Relaxed surfaces of Sc4KTe6 (Cmcm)

Miller indices refer to the conventional cell with roughly a = 4.2 Å, b = 13.9 Å, c = 22.0 Å. A slab's termination, or an adsorbate's site, needn't be the most stable one. Unless it was free, the lattice is the bulk crystal's, which may come from another functional.

A (130) slab (8 K, 32 Sc and 48 Te atoms), relaxed in r2SCAN+rVV10 with the first 32 atoms held:
88
Lattice="9.3952 0 0 0 21.9989 0 0 0 28.1165" pbc="T T F"
Te 9.375 12.808 11.931
Te 9.375 20.19 11.931
Sc 6.549 11.863 12.209
Sc 6.549 21.135 12.209
Te 3.738 0 12.5
Te 3.738 10.999 12.5
Sc 0.927 0.864 12.791
Sc 0.927 10.135 12.791
Te 7.497 1.809 13.069
Te 7.497 9.191 13.069
Sc 4.675 2.861 13.349
Sc 4.675 8.138 13.349
Te 1.872 3.389 13.648
Te 1.872 7.61 13.648
Te 5.282 5.5 13.901
K 5.407 16.499 14.014
K 8.636 5.5 14.102
Te 8.761 16.499 14.216
Te 2.776 14.389 14.469
Te 2.776 18.61 14.469
Sc 9.369 13.861 14.767
Sc 9.369 19.138 14.767
Te 6.546 12.808 15.048
Te 6.546 20.19 15.048
Sc 3.721 11.863 15.326
Sc 3.721 21.135 15.326
Te 0.91 0 15.617
Te 0.91 10.999 15.617
Sc 7.494 0.864 15.908
Sc 7.494 10.135 15.908
Te 4.668 1.809 16.186
Te 4.668 9.191 16.186
K 1.606 16.499 7.513
Te 8.343 14.094 7.781
Te 5.062 16.499 7.804
Te 8.343 18.905 7.781
Sc 5.66 13.911 8.663
Sc 5.66 19.087 8.663
Te 2.835 12.759 8.785
Te 2.835 20.239 8.785
Te 6.554 0.079 9.342
Te 6.554 10.92 9.342
Sc 9.344 11.98 9.26
Sc 9.344 21.018 9.26
Sc 3.704 0.807 9.871
Te 0.89 1.732 9.867
Te 0.89 9.268 9.867
Sc 3.704 10.192 9.871
Sc 7.511 2.757 10.42
Te 4.727 3.39 10.426
Te 8.159 5.5 10.392
Te 4.727 7.61 10.426
Sc 7.511 8.243 10.42
K 8.25 16.499 10.55
K 2.096 5.5 10.782
Te 2.177 16.499 10.965
Te 5.635 14.435 11.397
Te 5.635 18.563 11.397
Sc 2.812 13.882 11.604
Sc 2.812 19.116 11.604
Sc 1.836 2.883 16.513
Sc 1.836 8.117 16.513
Te 8.409 3.436 16.72
Te 8.409 7.564 16.72
Te 2.471 5.5 17.151
K 2.553 16.499 17.335
K 5.793 5.5 17.566
Sc 6.532 13.756 17.696
Te 9.316 14.389 17.69
Te 5.884 16.499 17.725
Te 9.316 18.609 17.69
Sc 6.532 19.242 17.696
Sc 0.945 11.807 18.246
Te 3.758 12.731 18.249
Te 3.758 20.267 18.249
Sc 0.945 21.192 18.246
Te 7.489 11.079 18.775
Te 7.489 21.92 18.775
Sc 4.699 0.981 18.856
Sc 4.699 10.019 18.856
Te 1.813 1.76 19.331
Te 1.813 9.24 19.331
Sc 8.383 2.912 19.454
Sc 8.383 8.088 19.454
Te 5.701 3.094 20.336
Te 8.982 5.5 20.312
Te 5.701 7.905 20.336
K 3.042 5.5 20.603

A (001) slab (2 K, 8 Sc and 12 Te atoms), relaxed in r2SCAN+rVV10 with the first 12 atoms held:
22
Lattice="4.209 0 0 2.1045 6.9577 0 0 0 35.4485" pbc="T T F"
Sc 4.209 5.072 12.416
Te 0 0 13.28
Sc 2.105 1.886 14.144
Te 4.209 3.792 15.088
Sc 2.105 5.693 16.141
Te 2.105 0.611 16.669
K 4.209 2.253 18.779
Te 2.105 4.873 18.779
Te 2.105 0.611 20.89
Sc 2.105 5.693 21.418
Te 4.209 3.792 22.47
Sc 2.105 1.886 23.415
K 2.105 4.849 7.587
Te 4.209 2.129 7.673
Te 4.209 6.333 9.898
Sc 4.209 1.341 10.198
Te 2.105 3.172 11.508
Te 2.105 6.852 24.161
Sc 4.209 5.031 25.231
Te 2.105 3.133 26.143
Sc 4.209 1.084 26.699
Te 4.209 6.431 27.768

A (132) slab (8 K, 32 Sc and 48 Te atoms), relaxed in r2SCAN+rVV10 with the first 38 atoms held:
88
Lattice="9.3952 0 0 -3.7383 22.8652 0 0 0 28.6143" pbc="T T F"
Sc 3.721 17.864 12.292
Te -0.052 10.757 12.627
Te 9.021 1.51 12.656
Sc 8.413 4.199 12.845
Te 7.477 7.183 12.808
Sc 0.892 8.094 12.763
Te 3.718 9.079 12.754
Sc 6.54 10.168 12.77
K 2.579 12.912 12.765
Te 0.91 18.616 12.808
K 2.979 1.455 12.85
Te 1.84 5.288 12.862
Sc 4.666 6.273 12.852
Te 5.61 3.61 12.988
Te 5.933 12.857 12.959
Sc -1.901 19.368 13.323
Te -0.052 14.818 13.778
Te 4.668 20.201 13.848
Sc 6.54 15.245 14.209
Sc 1.846 21.137 14.405
Te 3.718 16.181 14.766
Te -0.957 21.564 14.836
Sc 0.892 17.014 15.291
Te 6.514 9.907 15.626
Te 6.192 0.66 15.655
K 0.151 0.605 15.849
Sc 5.585 3.349 15.844
Te 4.648 6.334 15.807
Sc 7.459 7.244 15.762
Te 0.889 8.229 15.752
Sc 3.712 9.318 15.769
K -0.25 12.062 15.764
Te -1.919 17.766 15.807
Te 8.407 4.438 15.861
Sc 1.837 5.423 15.851
Te 2.782 2.76 15.987
Te 3.104 12.007 15.958
Sc 4.666 18.518 16.322
Te 5.264 16.852 7.522
Sc 2.841 17.397 8.729
Te -0.039 17.939 8.753
Te 2.703 11.488 9.153
Te 2.534 2.565 9.441
K 5.434 13.68 9.415
Sc -2.923 18.473 9.452
K 5.839 2.465 9.64
Te 6.561 9.917 9.729
Te -0.582 13.696 9.7
Te 4.654 6.288 9.819
Te 0.898 8.006 9.75
Te 8.465 4.535 9.911
Sc 0.027 10.976 9.862
Te 3.764 19.744 9.865
Sc 1.925 5.054 10.013
Sc 3.686 9.037 9.951
Sc 7.437 7.156 10.054
Sc 0.783 20.13 10.518
Te 2.794 15.59 10.787
Te -1.98 20.965 10.757
Sc -0.042 15.997 11.105
Sc 4.722 21.874 11.646
Te 1.885 22.458 11.732
Te 6.536 16.943 11.817
Te 1.851 19.44 16.798
Te 6.501 13.924 16.883
Sc 3.664 14.508 16.968
Sc -0.967 20.385 17.509
Te 5.592 20.792 17.827
Te 0.971 15.417 17.857
Sc -1.792 16.252 18.096
Sc 4.687 6.361 18.56
Sc 0.804 8.463 18.601
Sc 8.439 4.48 18.663
Te 3.66 8.982 18.704
Te 4.622 16.638 18.749
Sc 2.702 2.541 18.752
Te 7.471 7.229 18.795
Te 5.563 3.6 18.886
Te 1.831 5.511 18.864
Te -0.426 22.686 18.915
K 6.285 11.052 18.974
Te 0.195 10.952 19.174
Sc 1.914 17.909 19.162
K 2.952 22.702 19.2
Te 0.026 2.029 19.462
Te -0.97 18.444 19.861
Sc 5.545 18.985 19.885
Te 3.122 19.53 21.092

A (131) slab (8 K, 32 Sc and 48 Te atoms), relaxed in r2SCAN+rVV10 with the first 32 atoms held:
88
Lattice="9.3952 0 0 2.8285 22.2187 0 0 0 28.7893" pbc="T T F"
Sc 3.721 19.655 12.069
Te 10.305 20.47 12.479
Sc 7.494 21.284 12.888
K 2.579 14.812 13.206
Te 4.668 22.181 13.295
Te 9.343 12.658 13.36
Te 5.933 14.783 13.406
Sc 6.54 12.094 13.582
Sc 8.413 0.965 13.721
Te 3.718 11.012 13.712
Sc 10.288 10.038 13.855
Te 7.477 9.142 14.022
Te 9.343 16.838 13.952
Te 5.61 1.446 14.091
Sc 4.666 8.245 14.189
Te 1.84 7.271 14.331
Sc 6.54 17.318 14.322
Sc 8.413 6.189 14.462
Te 9.021 3.5 14.637
Te 5.61 5.625 14.683
Te 3.718 18.321 14.748
K 2.979 3.471 14.837
Sc 10.288 19.218 15.155
Te 7.477 20.032 15.565
Sc 4.666 20.847 15.974
K 9.145 14.374 16.293
Te 6.514 12.221 16.446
Te 11.235 21.743 16.382
Te 3.104 14.346 16.492
Sc 3.712 11.657 16.668
Sc 5.585 0.527 16.807
Te 10.285 10.575 16.798
Te 5.26 18.024 7.478
Sc 2.843 18.734 8.611
Te 9.364 19.272 8.563
Sc 6.475 19.881 9.178
Te 3.776 21.211 9.431
Te 2.691 12.879 9.817
K 5.42 15.12 9.772
Sc 10.198 21.688 10.022
Te 4.585 0.31 10.132
Te 8.805 15.179 10.068
Te 6.562 11.403 10.598
Sc 9.405 12.515 10.594
Sc 1.869 1.38 10.88
Te 8.454 1.933 10.929
Te 10.292 9.512 10.874
Sc 3.698 10.572 10.947
Te 2.793 17.202 10.883
Sc 9.353 17.659 11.149
Te 2.526 4.064 11.18
Te 4.629 7.802 11.163
Sc 7.43 8.711 11.302
Te 8.473 6.089 11.481
K 5.842 3.967 11.568
Sc 1.852 6.755 11.575
Te 6.536 18.678 11.724
Te 4.638 8.675 17.001
Sc 7.459 9.597 16.967
Te 2.764 1.051 17.134
Te 6.483 16.384 17.167
Sc 3.668 17.009 17.197
Te 8.408 6.764 17.316
Sc 1.836 7.792 17.294
Sc 5.565 5.681 17.579
Te 2.74 5.121 17.691
Te 6.208 3.013 17.843
Te 10.324 17.928 17.913
Sc 7.534 18.868 18.061
K 9.529 2.936 18.248
Te 4.667 19.496 18.677
Sc 11.268 20.525 18.903
Te 8.394 21.25 19.475
Sc 10.202 11.131 19.596
Te 3.663 11.668 19.616
K 6.264 13.795 19.609
Sc 4.666 9.038 19.74
Sc 2.725 0.118 19.755
Te 9.568 13.667 19.849
Te 7.465 9.917 19.933
Sc 8.443 7.175 20.098
Te 1.833 8.228 20.231
Sc 2.707 5.231 20.479
Te 5.549 6.361 20.497
Te 0.044 0.184 20.666
Te 3.322 2.553 20.974
K 6.764 2.491 21.26
Te 9.418 4.886 21.307

A (111) slab (6 K, 24 Sc and 36 Te atoms), relaxed in r2SCAN+rVV10 with the first 25 atoms held:
66
Lattice="7.269 0 0 1.2186 22.3648 0 0 0 28.3219" pbc="T T F"
Sc 6.042 6.488 12.024
Te 4.832 9.368 12.18
Sc 3.621 12.249 12.335
Te 3.638 1.551 12.616
Te 2.836 14.887 12.576
Sc 7.246 19.602 12.561
Sc 3.621 17.439 13.285
Te 3.638 5.703 13.377
Te 8.471 22.164 13.407
Sc 2.417 8.254 13.468
Te 1.192 10.949 13.585
K 6.989 14.66 13.812
Te 4.832 20.188 14.161
K 1.456 3.35 14.51
Te 7.253 7.061 14.737
Sc 6.028 9.757 14.854
Te 4.807 12.307 14.945
Te 1.192 18.211 14.915
Sc 4.823 0.571 15.037
Te 5.609 3.124 15.745
Te 4.807 16.459 15.706
Sc 2.417 20.773 15.761
Sc 4.823 5.762 15.987
Te 3.613 8.642 16.142
Sc 2.403 11.523 16.298
Te 7.273 18.375 7.477
Te 5.88 10.339 8.198
Te 4.44 15.544 8.196
Sc 4.685 12.834 8.795
Sc 8.27 20.323 9.108
Sc 5.163 18.028 9.296
Te 1.07 0.44 9.428
Te 4.919 6.523 9.383
K 1.104 15.473 9.426
Sc 3.731 8.964 9.653
Te 2.331 11.646 9.667
K 2.689 4.1 10.248
Te 5.877 20.981 10.255
Te 1.208 7.862 10.826
Sc 7.198 10.464 10.778
Te 2.51 18.84 10.95
Te 6.104 13.093 11.115
Sc 6.148 1.132 11.227
Te 6.829 3.797 11.608
Te 6.105 17.121 11.741
Sc 3.527 21.528 11.811
Sc 6.154 18.839 16.511
Te 2.378 0.9 16.691
Te 1.605 14.156 16.874
Sc 2.29 16.844 17.086
Sc 1.104 7.466 17.24
Te 7.234 21.511 17.331
Te 7.352 10.176 17.491
Te 2.37 4.98 17.562
Te 3.77 19.297 18.017
K 5.598 13.842 18.078
Sc 4.667 3.672 18.338
Sc 5.033 9.066 18.462
Te 6.04 6.299 18.706
Te 7.384 17.564 18.898
Sc 4.683 22.009 18.937
Te 3.509 11.214 19.076
Sc 1.423 20.025 19.228
K 0.955 2.559 19.9
Te 4.681 1.813 20.329
Te 2.718 21.701 20.957

A (130) slab (8 K, 32 Sc and 48 Te atoms), relaxed in r2SCAN+rVV10 with the first 32 atoms held:
88
Lattice="9.3952 0 0 0 21.9989 0 0 0 27.9148" pbc="T T F"
Te 9.375 12.808 11.931
Te 9.375 20.19 11.931
Sc 6.549 11.863 12.209
Sc 6.549 21.135 12.209
Te 3.738 0 12.5
Te 3.738 10.999 12.5
Sc 0.927 0.864 12.791
Sc 0.927 10.135 12.791
Te 7.497 1.809 13.069
Te 7.497 9.191 13.069
Sc 4.675 2.861 13.349
Sc 4.675 8.138 13.349
Te 1.872 3.389 13.648
Te 1.872 7.61 13.648
Te 5.282 5.5 13.901
K 5.407 16.499 14.014
K 8.636 5.5 14.102
Te 8.761 16.499 14.216
Te 2.776 14.389 14.469
Te 2.776 18.61 14.469
Sc 9.369 13.861 14.767
Sc 9.369 19.138 14.767
Te 6.546 12.808 15.048
Te 6.546 20.19 15.048
Sc 3.721 11.863 15.326
Sc 3.721 21.135 15.326
Te 0.91 0 15.617
Te 0.91 10.999 15.617
Sc 7.494 0.864 15.908
Sc 7.494 10.135 15.908
Te 4.668 1.809 16.186
Te 4.668 9.191 16.186
K 1.603 16.499 7.551
Te 8.333 14.093 7.755
Te 5.056 16.499 7.784
Te 8.333 18.905 7.755
K 5.664 5.5 7.937
Sc 5.655 13.919 8.666
Sc 5.655 19.08 8.666
Te 2.823 12.797 8.766
Te 2.823 20.201 8.766
Te 6.552 0.073 9.322
Te 6.552 10.927 9.322
Sc 9.337 11.997 9.262
Sc 9.337 21.001 9.262
Te 0.9 1.718 9.838
Te 0.9 9.281 9.838
Sc 3.683 0.74 9.861
Sc 3.683 10.259 9.861
Te 8.224 5.5 10.15
Sc 7.552 2.683 10.425
Te 4.721 3.351 10.371
Te 4.721 7.649 10.371
Sc 7.552 8.316 10.425
K 8.249 16.499 10.554
K 2.115 5.5 10.926
Te 2.176 16.499 10.976
Te 5.632 14.437 11.395
Te 5.632 18.561 11.395
Sc 2.808 13.881 11.61
Sc 2.808 19.117 11.61
Sc 1.81 2.913 16.538
Sc 1.81 8.087 16.538
Te 8.371 3.434 16.733
Te 8.371 7.565 16.733
Te 2.454 5.5 17.155
K 2.589 16.499 17.365
Sc 6.557 13.764 17.694
Te 9.34 14.408 17.671
Te 5.911 16.499 17.728
Te 9.34 18.591 17.671
Sc 6.557 19.234 17.694
K 5.734 5.5 18.008
Sc 0.96 11.82 18.243
Te 3.777 12.738 18.232
Te 3.777 20.26 18.232
Sc 0.96 21.178 18.243
Te 7.504 11.119 18.732
Te 7.504 21.879 18.732
Sc 4.713 0.982 18.886
Sc 4.713 10.017 18.886
Te 1.833 1.733 19.308
Te 1.833 9.267 19.308
Sc 8.426 2.919 19.495
Sc 8.426 8.08 19.495
Te 9.002 5.5 20.224
Te 5.784 2.931 20.469
Te 5.784 8.069 20.469

A (150) slab (10 K, 40 Sc and 60 Te atoms), relaxed in r2SCAN+rVV10 with the first 42 atoms held:
110
Lattice="12.6149 0 0 0 21.9989 0 0 0 28.3242" pbc="T T F"
K 12.025 5.5 12.282
Sc 6.96 11.863 12.253
Sc 6.96 21.135 12.253
Te 12.118 16.499 12.423
Te 2.072 3.389 12.492
Te 2.072 7.61 12.492
Te 9.766 12.808 12.682
Te 9.766 20.19 12.682
Sc 4.861 2.861 12.895
Sc 4.861 8.138 12.895
Sc 12.57 13.861 13.107
Sc 12.57 19.138 13.107
Te 7.665 1.809 13.321
Te 7.665 9.191 13.321
Te 2.745 14.389 13.511
Te 2.745 18.61 13.511
Te 5.314 5.5 13.58
Sc 10.472 0.864 13.75
Sc 10.472 10.135 13.75
K 5.407 16.499 13.72
Te 0.653 0 14.162
Te 0.653 10.999 14.162
K 8.514 5.5 14.604
Sc 3.449 11.863 14.575
Sc 3.449 21.135 14.575
Te 8.607 16.499 14.744
Te 11.176 3.389 14.814
Te 11.176 7.61 14.814
Te 6.255 12.808 15.004
Te 6.255 20.19 15.004
Sc 1.35 2.861 15.217
Sc 1.35 8.138 15.217
Sc 9.059 13.861 15.429
Sc 9.059 19.138 15.429
Te 4.155 1.809 15.642
Te 4.155 9.191 15.642
Te 11.849 14.389 15.832
Te 11.849 18.61 15.832
Te 1.803 5.5 15.901
K 1.896 16.499 16.042
Sc 6.961 0.864 16.071
Sc 6.961 10.135 16.071
Te 6.544 16.499 7.655
Te 4.351 12.712 8.071
Te 4.351 20.286 8.071
Te 9.819 14.112 8.417
Te 9.819 18.886 8.417
Sc 6.965 13.971 8.591
Sc 6.965 19.028 8.591
K 12.412 16.499 8.803
Te 7.96 0.058 9.527
Sc 5.274 0.515 9.461
Sc 5.274 10.485 9.461
Te 7.96 10.942 9.527
Te 3.033 16.499 9.891
Te 5.571 3.272 9.987
K 3.08 5.5 9.978
Te 5.571 7.728 9.987
Sc 10.556 12.064 10.107
Sc 10.556 20.935 10.107
Te 0.725 12.762 10.377
Te 0.725 20.236 10.377
Sc 3.512 13.911 10.688
Sc 3.512 19.088 10.688
Sc 8.321 2.766 10.772
Sc 8.321 8.233 10.772
Te 11.154 1.751 10.897
Te 8.933 5.5 10.874
Te 11.154 9.249 10.897
K 9.036 16.499 11.047
Te 6.299 14.436 11.276
Te 6.299 18.563 11.276
Sc 1.172 0.822 11.602
Sc 1.172 10.178 11.602
Te 4.103 0.013 11.926
Te 4.103 10.987 11.926
Te 9.818 11.012 16.398
Te 9.818 21.986 16.398
Sc 0.134 11.821 16.722
Sc 0.134 21.177 16.722
Te 7.622 3.436 17.049
Te 7.622 7.563 17.049
K 4.885 5.5 17.277
Te 2.767 12.75 17.427
Te 4.988 16.499 17.45
Te 2.767 20.248 17.427
Sc 10.409 2.911 17.636
Sc 10.409 8.088 17.636
Sc 5.6 13.766 17.552
Sc 5.6 19.232 17.552
Te 0.581 1.763 17.947
Te 0.581 9.237 17.947
Sc 3.365 1.064 18.218
Sc 3.365 9.935 18.218
Te 8.35 14.271 18.337
K 10.841 16.499 18.346
Te 8.35 18.727 18.337
Te 10.888 5.5 18.433
Te 5.961 11.057 18.797
Te 5.961 21.941 18.797
Sc 8.647 11.514 18.864
Sc 8.647 21.484 18.864
K 1.508 5.5 19.521
Sc 6.956 2.971 19.733
Sc 6.956 8.028 19.733
Te 4.102 3.113 19.907
Te 4.102 7.887 19.907
Te 9.57 1.713 20.253
Te 9.57 9.287 20.253
Te 7.377 5.5 20.669

A (131) slab (8 K, 32 Sc and 48 Te atoms), relaxed in r2SCAN+rVV10 with the first 38 atoms held:
88
Lattice="9.3952 0 0 2.8285 22.2187 0 0 0 27.4954" pbc="T T F"
Te 2.194 15.658 11.384
Sc 2.802 12.968 11.56
Sc 4.675 1.839 11.7
Te 9.375 11.887 11.69
Sc 6.549 10.912 11.833
Te 5.605 17.712 11.931
Te 3.738 10.016 12
Te 1.872 2.32 12.069
Sc 10.323 9.12 12.167
Te 7.497 8.146 12.309
Sc 2.802 18.193 12.3
Sc 4.675 7.064 12.44
Te 5.282 4.374 12.616
Te 1.872 6.499 12.661
Te 9.375 19.196 12.726
K 8.636 4.346 12.815
Sc 6.549 20.092 13.134
Te 3.738 20.907 13.543
Sc 10.323 21.721 13.952
K 5.407 15.249 14.271
Te 4.668 0.399 14.36
Te 2.776 13.096 14.425
Te 8.761 15.221 14.47
Sc 9.369 12.531 14.646
Sc 1.846 1.402 14.786
Te 6.546 11.449 14.777
Sc 3.721 10.475 14.919
Te 2.776 17.275 15.017
Te 10.305 9.579 15.086
Te 8.439 1.883 15.155
Sc 7.494 8.683 15.253
Te 4.668 7.708 15.396
Sc 9.369 17.756 15.386
Sc 1.846 6.627 15.526
Te 2.454 3.937 15.702
Te 8.439 6.062 15.747
Te 6.546 18.759 15.812
K 5.808 3.909 15.901
Te 7.78 19.805 7.733
Te 8.42 13.817 7.797
K 11.282 15.95 7.941
Te 0.89 1.121 8.093
Te 5.299 16.245 8.148
Sc 3.545 0.095 8.161
Te 5.102 2.369 8.64
Te 2.887 12.336 8.578
Sc 5.723 13.505 8.644
Te 6.574 10.474 8.839
Sc 9.401 11.488 8.932
Sc 7.935 2.39 9.056
Te 10.329 8.731 9.137
Te 8.395 5.059 9.278
Sc 3.734 9.62 9.277
Sc 5.471 18.77 9.335
K 2.395 4.54 9.431
Te 4.784 6.989 9.452
Sc 7.549 7.749 9.557
Te 2.646 19.564 9.63
Sc 9.26 20.538 10.161
Te 6.521 21.42 10.729
Sc 3.7 22.125 10.775
K 8.251 15.724 10.93
Te 7.482 0.81 11.36
Te 5.634 13.581 11.414
Sc 3.739 19.626 16.322
Te 10.28 20.488 16.585
Sc 7.466 21.361 17.273
Te 1.824 0 17.438
Sc 6.546 12.039 17.535
Te 9.338 12.649 17.597
K 2.596 14.814 17.588
Sc 10.367 10.023 17.8
Sc 8.508 1.254 17.853
Te 3.774 10.934 17.922
Te 5.872 14.697 17.999
Te 9.184 16.56 18.039
Sc 4.712 8.166 18.158
Te 7.503 9.243 18.232
Sc 6.45 17.483 18.338
Te 5.794 1.356 18.483
Sc 8.399 6.252 18.514
Te 1.848 7.34 18.502
Te 3.664 18.387 18.945
Sc 10.239 18.902 18.881
K 3.112 3.506 19.138
Te 9.098 3.617 19.117
Te 5.722 5.857 19.277
Te 7.644 19.764 19.705

A (001) slab (4 K, 16 Sc and 24 Te atoms), relaxed in r2SCAN+rVV10:
44
Lattice="7.269 0 0 -2.4372 8.0576 0 0 0 37.5589" pbc="T T F"
K 3.166 7.752 7.299
Te 2.154 0.517 7.665
Te 6.07 1.94 9.8
Te 4.882 5.774 9.769
Sc 1.259 0.366 10.137
Sc -0.184 4.349 10.848
Te 2.371 2.93 11.435
Te 1.177 6.935 11.418
Sc 4.828 1.443 12.314
Sc 3.6 5.502 12.298
Te 4.799 8.043 13.227
Te 5.939 3.994 13.399
Sc 1.195 2.53 14.119
Sc -0.033 6.606 14.112
Te 3.618 1.093 15.03
Te 2.396 5.115 15.021
Sc 3.61 7.676 16.079
Sc 4.771 3.647 16.215
Te -0.063 2.18 16.645
Te -1.27 6.205 16.646
Te 2.783 7.434 18.723
K 2.1 0.632 18.777
Te 4.001 3.405 18.836
K 0.882 4.661 18.782
Te -0.051 2.177 20.913
Te -1.281 6.209 20.914
Sc 3.552 7.675 21.344
Sc 4.828 3.648 21.48
Te 3.614 1.086 22.538
Te 2.399 5.122 22.529
Sc 1.185 2.577 23.447
Sc -0.024 6.559 23.44
Te 4.721 8.023 24.16
Te 6.018 4.015 24.332
Sc 3.609 5.472 25.245
Sc 4.818 1.474 25.261
Te 2.396 2.906 26.141
Te 1.152 6.959 26.124
Sc 1.035 0.321 26.711
Sc 0.041 4.394 27.422
Te 6.1 1.746 27.79
Te 4.851 5.969 27.759
Te 0.936 4.545 29.894
K 4.385 3.723 30.26

A (023) slab (6 K, 24 Sc and 36 Te atoms), relaxed in r2SCAN+rVV10 with the first 35 atoms held:
66
Lattice="4.209 0 0 2.1045 30.3255 0 0 0 31.9693" pbc="T T F"
Te 4.209 13.5 12.443
Te 2.105 23.644 12.409
Sc 4.209 30.081 12.409
Te 2.105 6.699 12.827
K 4.209 4.037 13.088
Sc 2.105 15.572 13.098
Te 4.209 27.135 13.461
Sc 4.209 8.373 13.824
K 2.105 19.908 13.834
Te 4.209 17.246 14.095
Te 4.209 0.301 14.513
Te 2.105 10.445 14.479
Sc 4.209 24.189 14.513
Sc 4.209 12.442 15.211
Sc 2.105 27.807 15.424
Te 2.105 3.637 15.733
Te 4.209 21.71 15.734
Te 2.105 14.367 15.985
Te 4.209 7.023 16.235
Te 2.105 25.097 16.237
Sc 2.105 0.927 16.545
Sc 4.209 16.292 16.758
Sc 4.209 4.545 17.456
Te 2.105 18.289 17.491
Te 4.209 28.433 17.457
Te 4.209 11.488 17.875
K 2.105 8.826 18.135
Sc 4.209 20.361 18.145
Te 4.209 1.599 18.508
Sc 2.105 13.161 18.871
K 4.209 24.697 18.881
Te 2.105 22.035 19.142
Te 4.209 15.234 19.526
Te 2.105 5.09 19.56
Sc 2.105 28.978 19.56
Te 4.209 2.628 7.405
K 4.209 30.314 8.204
Te 2.105 21.962 8.424
Sc 2.105 3.811 8.865
Te 4.209 6.054 9.231
Te 4.209 25.724 9.473
Sc 2.105 19.441 9.862
Sc 4.209 22.922 10.148
Sc 2.105 7.74 10.304
Te 2.105 16.8 10.578
Te 2.105 29.131 10.673
Te 4.209 9.76 10.853
Te 2.105 2.241 11.162
Sc 2.105 26.339 11.306
Te 4.209 20.327 11.406
Sc 2.105 11.526 11.91
Sc 2.105 17.199 20.056
Sc 2.105 2.278 20.6
Te 2.105 26.482 20.813
Te 4.209 18.962 21.121
Sc 4.209 5.349 21.35
Te 4.209 29.878 21.337
Te 4.209 8.232 21.467
Te 2.105 12.442 21.579
Sc 2.105 20.981 21.659
Sc 2.105 9.892 22.22
Te 4.209 2.891 22.566
Te 4.209 22.662 22.742
Sc 2.105 24.899 23.1
K 2.105 28.682 23.776
Te 4.209 26.068 24.583

A (152) slab (10 K, 40 Sc and 60 Te atoms), relaxed in r2SCAN+rVV10 with the first 44 atoms held:
110
Lattice="12.6149 0 0 -5.5929 22.4836 0 0 0 28.049" pbc="T T F"
Te 9.766 9.482 11.814
Te 5.583 22.309 11.955
K 8.514 1.934 12.185
Sc -4.243 21.71 12.24
Sc 10.472 6.646 12.307
Te -0.497 13.147 12.323
Sc -0.044 10.424 12.448
Te -1.438 20.592 12.439
Sc 1.368 19.579 12.664
Te 11.176 3.956 12.826
Te 0.653 7.407 12.889
Te 4.164 18.648 12.889
Te 2.745 10.857 12.951
Sc 6.96 17.718 13.114
Sc 1.35 4.389 13.33
Te -2.848 16.705 13.339
Te 1.803 1.666 13.455
Sc 3.449 8.167 13.471
Sc -0.044 15.587 13.537
K 5.407 12.879 13.592
Te 2.745 14.987 13.823
Te 4.155 5.331 13.963
Te 6.255 9.003 14.086
Te 2.072 21.83 14.226
K 5.003 1.455 14.457
Sc 4.861 21.23 14.512
Sc 6.961 6.167 14.578
Te 8.607 12.668 14.594
Sc 9.059 9.945 14.719
Te -4.949 20.112 14.71
Sc -2.143 19.1 14.935
Te 7.665 3.476 15.098
Te 9.757 6.927 15.16
Te -0.766 10.378 15.223
Te 0.653 18.169 15.16
Sc 3.449 17.238 15.385
Sc 10.454 3.91 15.601
Te 6.255 16.225 15.61
Te 10.907 1.187 15.726
Sc -0.062 7.687 15.742
Sc -3.555 15.108 15.809
K 1.896 12.4 15.864
Te -0.766 14.508 16.094
Te 0.644 4.852 16.235
Te -0.408 20.4 7.474
Te 6.726 14.13 7.685
Te 7.773 8.607 8.238
Sc 7.507 11.502 8.188
Te -2.405 11.827 8.175
Te -2.905 16.825 8.535
Sc -2.932 19.764 8.529
Te 4.109 17.756 8.735
K -0.182 14.277 8.906
Sc 1.457 18.963 9.007
Sc -2.149 9.177 9.111
Sc 6.85 16.484 9.078
Te -1.385 6.409 9.434
Te -3.47 22.44 9.442
Te 0.737 9.91 9.535
K -0.373 2.441 9.841
Te 3.027 13.61 9.797
Sc -0.698 21.956 10.041
Sc 1.26 7.136 10.204
Sc 3.38 10.895 10.291
Te 2.213 21.259 10.334
Te 2.174 4.466 10.473
Te 4.172 7.82 10.54
Te 7.616 19.14 10.637
Sc 4.797 19.938 10.581
Te 6.214 11.369 10.684
Te 5.43 2.179 10.829
Sc 6.946 8.625 10.989
Te 0.625 17.138 11.027
Sc -2.178 18.167 11.014
K 9.004 13.489 11.148
Sc 3.432 15.982 11.173
Sc 4.889 4.887 11.264
Te 6.237 15.417 11.587
Te 7.653 5.873 11.703
Te 2.728 8.473 16.375
Te -1.411 21.423 16.434
Sc 3.528 5.754 16.63
Sc 5.568 9.2 16.777
K 1.408 0.892 16.918
Te 4.223 19.639 16.912
Sc 1.396 20.766 16.916
Te 4.885 11.864 17.114
Sc 7.06 18.746 17.1
Te -2.81 17.635 17.367
Sc 0.229 16.831 17.532
Te 6.212 6.426 17.56
Te 8.241 9.849 17.574
Sc 6.954 3.362 17.742
Sc 5.46 14.459 17.654
Te 4.068 3.153 17.764
Sc 9.073 7.183 17.822
Te 2.872 15.762 17.884
K -1.973 12.044 18.189
Te 7.342 0.706 18.274
Te 9.537 4.341 18.543
Te 8.068 14.362 18.481
Te -0.838 7.895 18.657
Sc -0.462 5.134 18.789
Sc -2.14 20.162 18.807
Te -4.983 20.505 19.097
K 10.639 0.427 19.189
Te 0.524 19.105 19.193
Sc 3.126 2.296 20.221
Te 0.517 3.051 20.374
Te -1.824 22.28 20.681
